Relaxed structures: Cmcm YSi(010) on P-4m2 AlInAs2(100) [zincblende (110)]

3 cells of YSi(010) on 2 of AlInAs2(100), with [100] along [010]; the film is strained by +2.5% and −3.2% in the plane and +0.5% along its normal. The learned potential PET-MAD placed the film on the substrate, for up to three pairs of terminations. DFT then relaxed up to 6 Å on each side of the interface, with the rest of the substrate held and the rest of the film rigid, and the same atoms of each slab alone.

The interface (12 Al, 24 As, 12 In, 18 Si and 18 Y atoms), relaxed in r2SCAN+rVV10:
84
Lattice="4.1398 0 0 0 11.7964 0 0 0 53.76" pbc="T T F"
As 4.136 1.471 7.37
As 4.136 7.369 7.37
Al 2.066 2.555 8.113
Al 2.066 8.454 8.113
In 0.002 0.035 9.601
In 0.002 5.933 9.601
As 2.07 4.321 9.78
As 2.07 10.22 9.78
As 0 1.577 11.767
Al 2.07 2.933 11.822
As 0 7.475 11.767
Al 2.07 8.831 11.822
In 0 0 13.865
As 2.07 4.297 13.865
In 0 5.898 13.865
As 2.07 10.195 13.865
As 0 1.601 15.935
Al 2.07 2.949 15.935
As 0 7.499 15.935
Al 2.07 8.847 15.935
In 0 0 18.005
As 2.07 4.297 18.005
In 0 5.898 18.005
As 2.07 10.195 18.005
As 0 1.601 20.075
Al 2.07 2.949 20.075
As 0 7.499 20.075
Al 2.07 8.847 20.075
In 0 0 22.145
As 2.07 4.297 22.145
In 0 5.898 22.145
As 2.07 10.195 22.145
As 0 1.601 24.215
Al 2.07 2.949 24.215
As 0 7.499 24.215
Al 2.07 8.847 24.215
As 2.068 4.367 26.217
As 2.068 10.179 26.287
In 4.138 11.783 26.283
In 4.138 5.962 26.356
Al 2.067 2.943 28.19
As 4.137 1.608 28.329
Al 2.067 8.909 28.403
As 4.137 7.526 28.503
As 2.066 4.187 30.28
In 4.134 0.046 30.468
As 2.064 10.179 30.482
In 4.135 5.846 30.568
Y 2.064 0.512 32.8
Y 2.063 8.492 32.847
Y 2.063 4.446 32.986
Si 4.133 6.478 33.602
Si 4.133 2.508 33.713
Si 4.133 10.363 33.719
Si 4.133 0.54 35.206
Si 4.133 4.432 35.286
Si 4.133 8.451 35.251
Y 2.063 2.481 35.936
Y 2.063 6.453 35.873
Y 2.063 10.385 35.932
Y 4.133 0.549 38.234
Y 4.133 4.481 38.234
Y 4.133 8.413 38.234
Si 2.063 2.513 38.929
Si 2.063 6.446 38.929
Si 2.063 10.378 38.929
Si 2.063 0.548 40.517
Si 2.063 4.481 40.517
Si 2.063 8.413 40.517
Y 4.133 2.515 41.212
Y 4.133 6.447 41.212
Y 4.133 10.379 41.212
Y 2.065 0.548 43.504
Y 2.065 4.481 43.504
Y 2.065 8.413 43.504
Si 4.133 2.515 44.227
Si 4.133 6.447 44.227
Si 4.133 10.379 44.227
Si 4.133 0.55 45.783
Si 4.133 4.482 45.783
Si 4.133 8.414 45.783
Y 2.064 2.519 46.419
Y 2.064 6.451 46.419
Y 2.064 10.383 46.419

The strained slab of Cmcm YSi(010) alone (18 Si and 18 Y atoms), relaxed in r2SCAN+rVV10:
36
Lattice="4.1398 0 0 0 11.7964 0 0 0 26.88" pbc="T T F"
Y 2.06 0.55 6.73
Y 2.059 4.482 6.73
Y 2.06 8.414 6.73
Si 4.13 2.516 7.336
Si 4.13 6.448 7.336
Si 4.13 10.38 7.336
Si 4.129 0.55 8.956
Si 4.129 4.482 8.956
Si 4.129 8.414 8.956
Y 2.059 2.516 9.633
Y 2.059 6.448 9.633
Y 2.059 10.38 9.633
Y 4.129 0.549 11.951
Y 4.129 4.481 11.951
Y 4.129 8.413 11.951
Si 2.059 2.513 12.646
Si 2.059 6.446 12.646
Si 2.059 10.378 12.646
Si 2.059 0.548 14.234
Si 2.059 4.481 14.234
Si 2.059 8.413 14.234
Y 4.129 2.515 14.93
Y 4.129 6.447 14.93
Y 4.129 10.379 14.93
Y 2.061 0.548 17.221
Y 2.061 4.481 17.221
Y 2.061 8.413 17.221
Si 4.129 2.515 17.944
Si 4.129 6.447 17.944
Si 4.129 10.379 17.944
Si 4.129 0.55 19.5
Si 4.129 4.482 19.5
Si 4.129 8.414 19.5
Y 2.06 2.519 20.137
Y 2.06 6.451 20.137
Y 2.06 10.383 20.137

The interface (12 Al, 24 As, 12 In, 18 Si and 18 Y atoms), relaxed in r2SCAN+rVV10:
84
Lattice="4.1398 0 0 0 11.7964 0 0 0 53.76" pbc="T T F"
As 2.068 4.077 7.446
As 2.068 9.975 7.446
In 4.138 5.458 8.101
In 4.138 11.357 8.101
Al 2.072 2.947 9.628
Al 2.072 8.846 9.628
As 0.001 1.599 9.692
As 0.001 7.498 9.692
As 2.074 4.267 11.749
As 2.074 10.165 11.749
In 0.004 5.884 11.788
In 0.004 11.782 11.788
As 0 1.601 13.833
Al 2.07 2.949 13.833
As 0 7.499 13.833
Al 2.07 8.847 13.833
In 0 0 15.903
As 2.07 4.297 15.903
In 0 5.898 15.903
As 2.07 10.195 15.903
As 0 1.601 17.973
Al 2.07 2.949 17.973
As 0 7.499 17.973
Al 2.07 8.847 17.973
In 0 0 20.043
As 2.07 4.297 20.043
In 0 5.898 20.043
As 2.07 10.195 20.043
As 0 1.601 22.113
Al 2.07 2.949 22.113
As 0 7.499 22.113
Al 2.07 8.847 22.113
In 0 0 24.183
As 2.07 4.297 24.183
In 0 5.898 24.183
As 2.07 10.195 24.183
Al 2.068 2.878 26.21
As 4.137 7.604 26.205
As 4.138 1.515 26.306
Al 2.067 8.942 26.309
In 4.135 5.855 28.095
As 2.065 4.315 28.159
In 4.136 0.032 28.505
As 2.066 10.149 28.525
As 4.133 1.905 30.438
Al 2.063 3.269 30.403
Al 2.063 8.407 30.366
As 4.133 6.984 30.471
Y 4.132 4.57 32.571
Y 4.131 0.576 32.899
Y 4.132 8.422 32.898
Si 2.061 2.546 33.61
Si 2.061 10.43 33.595
Si 2.062 6.484 33.668
Si 2.061 4.512 35.122
Si 2.061 0.613 35.217
Si 2.061 8.431 35.205
Y 4.131 2.583 35.847
Y 4.131 6.454 35.873
Y 4.131 10.419 35.858
Y 2.061 0.588 38.183
Y 2.061 4.52 38.183
Y 2.061 8.452 38.183
Si 4.131 2.552 38.877
Si 4.131 6.484 38.877
Si 4.131 10.417 38.877
Si 4.131 0.587 40.465
Si 4.131 4.519 40.465
Si 4.131 8.452 40.465
Y 2.062 2.554 41.161
Y 2.062 6.486 41.161
Y 2.062 10.418 41.161
Y 4.133 0.588 43.452
Y 4.133 4.52 43.452
Y 4.133 8.452 43.452
Si 2.062 2.554 44.175
Si 2.062 6.486 44.175
Si 2.062 10.418 44.175
Si 2.062 0.589 45.731
Si 2.062 4.521 45.731
Si 2.062 8.453 45.731
Y 4.133 2.558 46.368
Y 4.133 6.49 46.368
Y 4.133 10.422 46.368
